Relaxed structures from a DFT study of CH2 adsorbed on Ir(111), with a quarter layer of O in fcc hollows (2×2)

They can include metastable forms and reference structures, such as a clean host or a free molecule. Learned potentials proposed many of the starting structures, and made any amorphous part.

A slab (CH2Ir64O4), relaxed in r2SCAN+rVV10 with the first 32 atoms held:
71
Lattice="10.8437 0 0 -5.4218 9.3909 0 0 0 25" pbc="T T F"
Ir 0 1.565 5
Ir 2.711 1.565 5
Ir 5.422 1.565 5
Ir 8.133 1.565 5
Ir -1.355 3.913 5
Ir 1.355 3.913 5
Ir 4.066 3.913 5
Ir 6.777 3.913 5
Ir -2.711 6.261 5
Ir 0 6.261 5
Ir 2.711 6.261 5
Ir 5.422 6.261 5
Ir -4.066 8.608 5
Ir -1.355 8.608 5
Ir 1.355 8.608 5
Ir 4.066 8.608 5
Ir 1.355 0.783 7.213
Ir 4.066 0.783 7.213
Ir 6.777 0.783 7.213
Ir 9.488 0.783 7.213
Ir 0 3.13 7.213
Ir 2.711 3.13 7.213
Ir 5.422 3.13 7.213
Ir 8.133 3.13 7.213
Ir -1.355 5.478 7.213
Ir 1.355 5.478 7.213
Ir 4.066 5.478 7.213
Ir 6.777 5.478 7.213
Ir -2.711 7.826 7.213
Ir 0 7.826 7.213
Ir 2.711 7.826 7.213
Ir 5.422 7.826 7.213
Ir 2.712 0 9.379
Ir 5.42 0 9.379
Ir -1.351 2.349 9.381
Ir 1.36 2.345 9.394
Ir 6.783 2.345 9.401
Ir 4.075 2.352 9.378
Ir -2.696 4.693 9.378
Ir 0.004 4.691 9.382
Ir 2.723 4.695 9.373
Ir 5.426 4.694 9.377
Ir -4.059 7.047 9.382
Ir -1.346 7.046 9.436
Ir 1.358 7.037 9.382
Ir 4.07 7.042 9.401
Ir -5.418 9.386 9.381
Ir 2.692 9.376 9.423
Ir 4.073 3.915 11.549
Ir 0.066 1.602 11.629
Ir 2.655 1.603 11.615
Ir 5.481 1.64 11.631
Ir 8.079 1.606 11.633
Ir 1.362 3.839 11.614
Ir -1.342 3.922 11.564
Ir 6.79 3.864 11.633
Ir -2.723 6.254 11.621
Ir 2.801 6.271 11.63
Ir 5.387 6.288 11.632
Ir 4.076 8.539 11.631
Ir -4.053 8.611 11.563
Ir 1.373 8.615 11.635
Ir -0.055 6.267 11.718
Ir -1.384 8.55 11.718
O 9.503 0.79 12.831
O 4.055 0.881 12.856
O 1.435 5.411 12.858
O 6.752 5.458 12.889
C -0.074 7.783 13.042
H 1.014 8.402 13.32
H -0.344 7.64 14.09

A slab (CH2Ir64O4), relaxed in r2SCAN+rVV10 with the first 32 atoms held:
71
Lattice="10.8437 0 0 -5.4218 9.3909 0 0 0 25" pbc="T T F"
Ir 0 1.565 5
Ir 2.711 1.565 5
Ir 5.422 1.565 5
Ir 8.133 1.565 5
Ir -1.355 3.913 5
Ir 1.355 3.913 5
Ir 4.066 3.913 5
Ir 6.777 3.913 5
Ir -2.711 6.261 5
Ir 0 6.261 5
Ir 2.711 6.261 5
Ir 5.422 6.261 5
Ir -4.066 8.608 5
Ir -1.355 8.608 5
Ir 1.355 8.608 5
Ir 4.066 8.608 5
Ir 1.355 0.783 7.213
Ir 4.066 0.783 7.213
Ir 6.777 0.783 7.213
Ir 9.488 0.783 7.213
Ir 0 3.13 7.213
Ir 2.711 3.13 7.213
Ir 5.422 3.13 7.213
Ir 8.133 3.13 7.213
Ir -1.355 5.478 7.213
Ir 1.355 5.478 7.213
Ir 4.066 5.478 7.213
Ir 6.777 5.478 7.213
Ir -2.711 7.826 7.213
Ir 0 7.826 7.213
Ir 2.711 7.826 7.213
Ir 5.422 7.826 7.213
Ir 0.013 0.004 9.378
Ir 4.068 2.349 9.387
Ir 6.783 2.343 9.4
Ir -1.349 2.352 9.393
Ir 1.352 2.361 9.437
Ir -2.701 4.691 9.387
Ir -0.009 4.696 9.412
Ir 2.702 4.685 9.393
Ir 5.429 4.687 9.383
Ir -4.049 7.038 9.386
Ir -1.359 7.04 9.409
Ir 1.345 7.034 9.389
Ir 4.079 7.046 9.398
Ir -2.705 9.39 9.389
Ir 0.007 9.38 9.387
Ir 2.713 9.386 9.387
Ir 2.765 6.29 11.53
Ir 0.045 1.554 11.625
Ir 2.675 1.578 11.638
Ir 5.467 1.587 11.631
Ir 8.07 1.574 11.633
Ir 6.76 3.839 11.629
Ir -1.368 3.894 11.598
Ir 1.364 3.891 11.612
Ir 4.044 3.929 11.559
Ir -2.675 6.297 11.62
Ir 5.385 6.288 11.63
Ir -1.345 8.542 11.634
Ir -4.057 8.603 11.564
Ir 1.361 8.572 11.562
Ir 4.088 8.561 11.63
Ir 0.032 6.248 11.716
O 4.085 0.78 12.862
O 9.473 0.774 12.867
O 6.771 5.453 12.852
H -1.48 3.809 13.178
C 0.511 5.631 13.509
O 1.132 4.555 13.661
H 0.242 6.179 14.426

A slab (CH2Ir64O4), relaxed in rev-vdW-DF2 with the first 32 atoms held:
71
Lattice="10.9141 0 0 -5.4571 9.4519 0 0 0 25.1625" pbc="T T F"
Ir 0 1.575 5.032
Ir 2.729 1.575 5.032
Ir 5.457 1.575 5.032
Ir 8.186 1.575 5.032
Ir -1.364 3.938 5.032
Ir 1.364 3.938 5.032
Ir 4.092 3.938 5.032
Ir 6.821 3.938 5.032
Ir -2.729 6.302 5.032
Ir 0 6.302 5.032
Ir 2.729 6.302 5.032
Ir 5.457 6.302 5.032
Ir -4.092 8.664 5.032
Ir -1.364 8.664 5.032
Ir 1.364 8.664 5.032
Ir 4.092 8.664 5.032
Ir 1.364 0.788 7.26
Ir 4.092 0.788 7.26
Ir 6.821 0.788 7.26
Ir 9.55 0.788 7.26
Ir 0 3.15 7.26
Ir 2.729 3.15 7.26
Ir 5.457 3.15 7.26
Ir 8.186 3.15 7.26
Ir -1.364 5.514 7.26
Ir 1.364 5.514 7.26
Ir 4.092 5.514 7.26
Ir 6.821 5.514 7.26
Ir -2.729 7.877 7.26
Ir 0 7.877 7.26
Ir 2.729 7.877 7.26
Ir 5.457 7.877 7.26
Ir 2.729 0.001 9.441
Ir 5.453 0 9.441
Ir -1.36 2.365 9.442
Ir 4.101 2.367 9.439
Ir -2.716 4.724 9.44
Ir 0.005 4.722 9.443
Ir 2.739 4.726 9.434
Ir 5.461 4.725 9.44
Ir -4.086 7.092 9.444
Ir 1.366 7.083 9.444
Ir -5.454 9.448 9.441
Ir 1.369 2.361 9.461
Ir 6.827 2.361 9.467
Ir -1.357 7.091 9.5
Ir 4.097 7.088 9.467
Ir 2.709 9.438 9.485
Ir -1.351 3.948 11.637
Ir 4.099 3.941 11.623
Ir -4.08 8.667 11.638
Ir 0.06 1.61 11.702
Ir 2.676 1.61 11.688
Ir 5.511 1.648 11.702
Ir 8.139 1.615 11.706
Ir 1.369 3.87 11.686
Ir 6.834 3.891 11.706
Ir -2.74 6.296 11.693
Ir 2.814 6.31 11.703
Ir 5.424 6.328 11.705
Ir 4.105 8.602 11.703
Ir 1.386 8.675 11.696
Ir -0.05 6.306 11.792
Ir -1.391 8.612 11.791
O 9.564 0.795 12.927
O 4.083 0.887 12.949
O 1.446 5.448 12.951
O 6.798 5.495 12.976
C -0.086 7.827 13.131
H 0.972 8.43 13.418
H -0.396 7.659 14.173

A slab (CH2Ir64O4), relaxed in vdW-DF2 with the first 32 atoms held:
71
Lattice="11.2731 0 0 -5.6365 9.7628 0 0 0 25.99" pbc="T T F"
Ir 0 1.627 5.198
Ir 2.818 1.627 5.198
Ir 5.637 1.627 5.198
Ir 8.455 1.627 5.198
Ir -1.409 4.068 5.198
Ir 1.409 4.068 5.198
Ir 4.227 4.068 5.198
Ir 7.045 4.068 5.198
Ir -2.818 6.509 5.198
Ir 0 6.509 5.198
Ir 2.818 6.509 5.198
Ir 5.637 6.509 5.198
Ir -4.227 8.949 5.198
Ir -1.409 8.949 5.198
Ir 1.409 8.949 5.198
Ir 4.227 8.949 5.198
Ir 1.409 0.814 7.499
Ir 4.227 0.814 7.499
Ir 7.045 0.814 7.499
Ir 9.864 0.814 7.499
Ir 0 3.254 7.499
Ir 2.818 3.254 7.499
Ir 5.637 3.254 7.499
Ir 8.455 3.254 7.499
Ir -1.409 5.695 7.499
Ir 1.409 5.695 7.499
Ir 4.227 5.695 7.499
Ir 7.045 5.695 7.499
Ir -2.818 8.136 7.499
Ir 0 8.136 7.499
Ir 2.818 8.136 7.499
Ir 5.637 8.136 7.499
Ir -1.4 2.442 9.746
Ir 4.232 2.44 9.739
Ir -2.801 4.881 9.735
Ir 2.825 4.881 9.733
Ir 5.635 4.879 9.741
Ir -4.216 7.328 9.738
Ir -5.626 9.761 9.741
Ir 0 9.757 9.749
Ir 2.812 9.757 9.742
Ir 1.413 2.442 9.769
Ir 7.05 2.442 9.77
Ir 0.006 4.894 9.764
Ir -1.396 7.331 9.825
Ir 1.406 7.319 9.753
Ir 4.231 7.322 9.77
Ir -2.806 9.759 9.761
Ir -1.409 4.053 12.01
Ir 4.227 4.068 11.997
Ir -4.24 8.95 12.01
Ir 1.428 8.96 11.981
Ir 0.11 1.687 12.103
Ir 2.734 1.683 12.104
Ir 5.717 1.683 12.108
Ir 8.339 1.696 12.11
Ir 1.414 3.968 12.104
Ir 7.036 3.969 12.116
Ir -2.842 6.496 12.05
Ir 2.903 6.555 12.107
Ir 5.538 6.551 12.116
Ir 4.226 8.822 12.107
Ir -0.157 6.54 12.275
Ir -1.462 8.806 12.271
O 9.86 0.814 13.213
O 4.222 0.887 13.291
O 1.465 5.653 13.288
O 6.993 5.666 13.316
C -0.717 7.727 13.917
H 0.094 8.196 14.472
H -1.473 7.295 14.57

A slab (CH2Ir64O4), relaxed in RPBE with the first 32 atoms held:
71
Lattice="10.9911 0 0 -5.4956 9.5186 0 0 0 25.34" pbc="T T F"
Ir 0 1.586 5.068
Ir 2.748 1.586 5.068
Ir 5.496 1.586 5.068
Ir 8.244 1.586 5.068
Ir -1.373 3.966 5.068
Ir 1.373 3.966 5.068
Ir 4.121 3.966 5.068
Ir 6.869 3.966 5.068
Ir -2.748 6.346 5.068
Ir 0 6.346 5.068
Ir 2.748 6.346 5.068
Ir 5.496 6.346 5.068
Ir -4.121 8.725 5.068
Ir -1.373 8.725 5.068
Ir 1.373 8.725 5.068
Ir 4.121 8.725 5.068
Ir 1.373 0.794 7.311
Ir 4.121 0.794 7.311
Ir 6.869 0.794 7.311
Ir 9.617 0.794 7.311
Ir 0 3.173 7.311
Ir 2.748 3.173 7.311
Ir 5.496 3.173 7.311
Ir 8.244 3.173 7.311
Ir -1.373 5.553 7.311
Ir 1.373 5.553 7.311
Ir 4.121 5.553 7.311
Ir 6.869 5.553 7.311
Ir -2.748 7.932 7.311
Ir 0 7.932 7.311
Ir 2.748 7.932 7.311
Ir 5.496 7.932 7.311
Ir 2.749 0.001 9.504
Ir 5.492 0 9.503
Ir -1.369 2.381 9.505
Ir 1.379 2.377 9.526
Ir 4.13 2.384 9.502
Ir 6.876 2.377 9.533
Ir -2.735 4.758 9.503
Ir 0.005 4.755 9.507
Ir 2.759 4.759 9.496
Ir 5.5 4.758 9.502
Ir -4.114 7.143 9.507
Ir 1.376 7.133 9.507
Ir 4.126 7.138 9.533
Ir -5.493 9.514 9.504
Ir -1.365 7.142 9.57
Ir 2.726 9.503 9.551
Ir -1.36 3.977 11.713
Ir 4.128 3.969 11.698
Ir -4.107 8.728 11.714
Ir 0.062 1.621 11.784
Ir 2.694 1.623 11.77
Ir 8.196 1.626 11.788
Ir 5.549 1.663 11.784
Ir 1.379 3.897 11.767
Ir 6.883 3.919 11.788
Ir -2.764 6.337 11.772
Ir 2.837 6.352 11.784
Ir 5.462 6.374 11.787
Ir 1.394 8.735 11.777
Ir 4.133 8.663 11.785
Ir -0.051 6.353 11.884
Ir -1.399 8.671 11.883
O 9.633 0.801 13.021
O 4.107 0.901 13.043
O 1.46 5.479 13.045
O 6.844 5.532 13.071
C -0.085 7.883 13.221
H 0.978 8.489 13.495
H -0.382 7.723 14.268

A slab (CH2Ir64O4), relaxed in rev-vdW-DF2 with the first 32 atoms held:
71
Lattice="10.9141 0 0 -5.4571 9.4519 0 0 0 25.1625" pbc="T T F"
Ir 0 1.575 5.032
Ir 2.729 1.575 5.032
Ir 5.457 1.575 5.032
Ir 8.186 1.575 5.032
Ir -1.364 3.938 5.032
Ir 1.364 3.938 5.032
Ir 4.092 3.938 5.032
Ir 6.821 3.938 5.032
Ir -2.729 6.302 5.032
Ir 0 6.302 5.032
Ir 2.729 6.302 5.032
Ir 5.457 6.302 5.032
Ir -4.092 8.664 5.032
Ir -1.364 8.664 5.032
Ir 1.364 8.664 5.032
Ir 4.092 8.664 5.032
Ir 1.364 0.788 7.26
Ir 4.092 0.788 7.26
Ir 6.821 0.788 7.26
Ir 9.55 0.788 7.26
Ir 0 3.15 7.26
Ir 2.729 3.15 7.26
Ir 5.457 3.15 7.26
Ir 8.186 3.15 7.26
Ir -1.364 5.514 7.26
Ir 1.364 5.514 7.26
Ir 4.092 5.514 7.26
Ir 6.821 5.514 7.26
Ir -2.729 7.877 7.26
Ir 0 7.877 7.26
Ir 2.729 7.877 7.26
Ir 5.457 7.877 7.26
Ir 0.011 0.005 9.44
Ir 4.093 2.364 9.448
Ir -2.72 4.723 9.448
Ir 5.463 4.719 9.444
Ir -4.077 7.085 9.447
Ir 0.005 9.442 9.448
Ir 2.73 9.448 9.449
Ir 2.734 0 9.45
Ir -1.36 2.368 9.454
Ir 1.361 2.376 9.502
Ir 6.825 2.359 9.467
Ir -0.01 4.728 9.473
Ir 2.717 4.717 9.454
Ir -1.369 7.086 9.476
Ir 1.353 7.08 9.451
Ir 4.106 7.093 9.461
Ir 4.069 3.956 11.634
Ir 2.78 6.331 11.606
Ir 1.369 8.629 11.636
Ir -4.086 8.66 11.638
Ir 0.041 1.564 11.698
Ir 2.696 1.586 11.711
Ir 5.499 1.596 11.704
Ir 8.127 1.583 11.706
Ir -1.378 3.921 11.668
Ir 1.373 3.917 11.687
Ir 6.802 3.872 11.701
Ir -2.699 6.337 11.693
Ir 5.424 6.326 11.704
Ir -1.356 8.605 11.706
Ir 4.112 8.62 11.703
Ir 0.031 6.289 11.789
O 6.814 5.49 12.947
O 4.113 0.786 12.955
O 9.534 0.779 12.957
H -1.487 3.844 13.264
C 0.509 5.674 13.594
O 1.132 4.592 13.752
H 0.237 6.229 14.515

A slab (CH2Ir64O4), relaxed in vdW-DF2 with the first 32 atoms held:
71
Lattice="11.2731 0 0 -5.6365 9.7628 0 0 0 25.99" pbc="T T F"
Ir 0 1.627 5.198
Ir 2.818 1.627 5.198
Ir 5.637 1.627 5.198
Ir 8.455 1.627 5.198
Ir -1.409 4.068 5.198
Ir 1.409 4.068 5.198
Ir 4.227 4.068 5.198
Ir 7.045 4.068 5.198
Ir -2.818 6.509 5.198
Ir 0 6.509 5.198
Ir 2.818 6.509 5.198
Ir 5.637 6.509 5.198
Ir -4.227 8.949 5.198
Ir -1.409 8.949 5.198
Ir 1.409 8.949 5.198
Ir 4.227 8.949 5.198
Ir 1.409 0.814 7.499
Ir 4.227 0.814 7.499
Ir 7.045 0.814 7.499
Ir 9.864 0.814 7.499
Ir 0 3.254 7.499
Ir 2.818 3.254 7.499
Ir 5.637 3.254 7.499
Ir 8.455 3.254 7.499
Ir -1.409 5.695 7.499
Ir 1.409 5.695 7.499
Ir 4.227 5.695 7.499
Ir 7.045 5.695 7.499
Ir -2.818 8.136 7.499
Ir 0 8.136 7.499
Ir 2.818 8.136 7.499
Ir 5.637 8.136 7.499
Ir 0.014 0.007 9.742
Ir 4.225 2.44 9.748
Ir 2.806 4.873 9.748
Ir 5.644 4.876 9.745
Ir 1.389 7.313 9.748
Ir 0.003 9.751 9.746
Ir 2.818 9.762 9.749
Ir 2.821 0.002 9.753
Ir -1.407 2.446 9.758
Ir 7.045 2.437 9.772
Ir 1.4 2.463 9.817
Ir -2.809 4.878 9.752
Ir -0.021 4.886 9.774
Ir -4.209 7.317 9.752
Ir -1.415 7.319 9.778
Ir 4.241 7.333 9.762
Ir 4.194 4.089 12.001
Ir 2.869 6.542 11.973
Ir -4.214 8.939 12.008
Ir 1.412 8.9 12.009
Ir 0.085 1.636 12.106
Ir 2.727 1.671 12.12
Ir 5.706 1.662 12.106
Ir 8.339 1.652 12.114
Ir 7.015 3.938 12.111
Ir -1.429 4.044 12.053
Ir 1.411 4.038 12.07
Ir -2.728 6.57 12.105
Ir 5.538 6.563 12.108
Ir -1.383 8.814 12.127
Ir 4.24 8.853 12.108
Ir 0.035 6.491 12.236
O 7.037 5.668 13.236
O 4.233 0.802 13.263
O 9.839 0.808 13.274
H -1.523 3.964 13.66
C 0.52 5.86 14.069
O 1.147 4.785 14.237
H 0.232 6.423 14.97

A slab (CH2Ir64O4), relaxed in RPBE with the first 32 atoms held:
71
Lattice="10.9911 0 0 -5.4956 9.5186 0 0 0 25.34" pbc="T T F"
Ir 0 1.586 5.068
Ir 2.748 1.586 5.068
Ir 5.496 1.586 5.068
Ir 8.244 1.586 5.068
Ir -1.373 3.966 5.068
Ir 1.373 3.966 5.068
Ir 4.121 3.966 5.068
Ir 6.869 3.966 5.068
Ir -2.748 6.346 5.068
Ir 0 6.346 5.068
Ir 2.748 6.346 5.068
Ir 5.496 6.346 5.068
Ir -4.121 8.725 5.068
Ir -1.373 8.725 5.068
Ir 1.373 8.725 5.068
Ir 4.121 8.725 5.068
Ir 1.373 0.794 7.311
Ir 4.121 0.794 7.311
Ir 6.869 0.794 7.311
Ir 9.617 0.794 7.311
Ir 0 3.173 7.311
Ir 2.748 3.173 7.311
Ir 5.496 3.173 7.311
Ir 8.244 3.173 7.311
Ir -1.373 5.553 7.311
Ir 1.373 5.553 7.311
Ir 4.121 5.553 7.311
Ir 6.869 5.553 7.311
Ir -2.748 7.932 7.311
Ir 0 7.932 7.311
Ir 2.748 7.932 7.311
Ir 5.496 7.932 7.311
Ir 0.011 0.006 9.502
Ir 2.754 -0.001 9.513
Ir -1.369 2.385 9.517
Ir 4.123 2.381 9.511
Ir 6.874 2.374 9.533
Ir -2.738 4.756 9.512
Ir -0.009 4.761 9.539
Ir 2.736 4.75 9.518
Ir 5.502 4.751 9.507
Ir -4.104 7.134 9.509
Ir -1.378 7.136 9.542
Ir 1.362 7.129 9.514
Ir 4.136 7.143 9.526
Ir 0.006 9.507 9.511
Ir 2.749 9.514 9.512
Ir 1.371 2.394 9.572
Ir -1.389 3.947 11.748
Ir 4.096 3.984 11.709
Ir 2.803 6.376 11.682
Ir -4.115 8.72 11.713
Ir 1.378 8.686 11.712
Ir 0.04 1.572 11.778
Ir 2.717 1.594 11.791
Ir 5.537 1.606 11.786
Ir 8.183 1.591 11.789
Ir 1.382 3.944 11.771
Ir 6.849 3.898 11.783
Ir -2.721 6.381 11.772
Ir 5.463 6.37 11.784
Ir -1.366 8.666 11.787
Ir 4.142 8.68 11.784
Ir 0.034 6.33 11.89
O 6.859 5.527 13.041
O 4.143 0.791 13.051
O 9.601 0.78 13.051
H -1.511 3.869 13.338
C 0.501 5.716 13.705
O 1.13 4.638 13.885
H 0.218 6.279 14.618
